Relaxed point defects in CuMg2InSe4 (Cm)

Each is one defect in a periodic cell, named by the atoms that it adds and removes. Nearby atoms may have rearranged, and its site needn't be the most stable one. Unless it was free, the lattice is the bulk crystal's, which may come from another functional.

One Cu vacancy (Cu7In8Mg16Se32, net moment 0.9 μB), relaxed in r2SCAN+rVV10:
63
Lattice="3.3791 8.316 -6.342 6.7581 0 -12.684 -5.1262 16.6319 -18.996" pbc="T T T"
Mg 4.948 18.661 -31.045
Se 3.668 16.629 -30.469
Se 3.722 20.79 -30.455
In 7.357 16.629 -28.414
Mg 3.418 16.63 -28.015
Mg 3.373 20.781 -27.971
Se 2.066 14.564 -27.241
Se 2.065 18.695 -27.241
Se 5.564 16.629 -26.562
Cu 5.888 14.55 -25.357
Mg 1.61 14.547 -24.722
Mg 1.61 18.71 -24.722
Se 0.346 16.629 -24.098
Se 0.344 20.784 -24.114
Se 4.007 10.396 -23.697
Se 4.02 14.552 -23.689
In 3.974 12.465 -22.071
In 3.973 16.629 -22.064
Mg 7.691 10.402 -21.627
Mg -0.015 16.629 -21.612
Mg -0.006 20.794 -21.629
Se 6.329 8.314 -20.926
Se 6.317 12.472 -20.919
Se -1.319 14.541 -20.896
Se -1.317 18.719 -20.896
Se 2.172 12.469 -20.231
Se 2.17 16.629 -20.226
Cu 2.509 10.393 -19.016
Cu 2.491 14.547 -19.012
Mg 5.918 8.314 -18.374
Mg 5.884 12.474 -18.381
Mg -1.81 14.598 -18.361
Se 4.604 6.239 -17.788
Se 4.604 10.39 -17.788
Se 8.31 8.315 -17.382
Se 0.629 14.547 -17.354
Se 0.641 10.391 -17.347
In 8.228 6.276 -15.771
In 0.595 12.477 -15.729
Mg 4.273 6.232 -15.298
Mg 4.274 10.396 -15.298
Se 2.943 8.314 -14.572
Se 2.938 12.471 -14.577
Se 6.437 2.086 -13.89
Se 6.44 6.253 -13.905
Se -1.207 12.474 -13.889
Cu 6.761 4.156 -12.738
Cu 6.752 8.313 -12.673
Cu -0.888 10.395 -12.67
Mg 2.499 8.314 -12.033
Mg 2.504 12.47 -12.039
Se 1.212 6.234 -11.449
Se 1.211 10.395 -11.45
Se 4.908 4.151 -11.022
Se 4.893 8.314 -10.997
In 4.848 2.037 -9.429
In 4.814 6.215 -9.371
Mg 0.932 6.226 -8.943
Se 3.061 2.058 -7.562
Se 3.056 6.224 -7.548
Cu 3.38 4.156 -6.392
Se 1.528 4.161 -4.68
In 1.437 2.097 -3.029
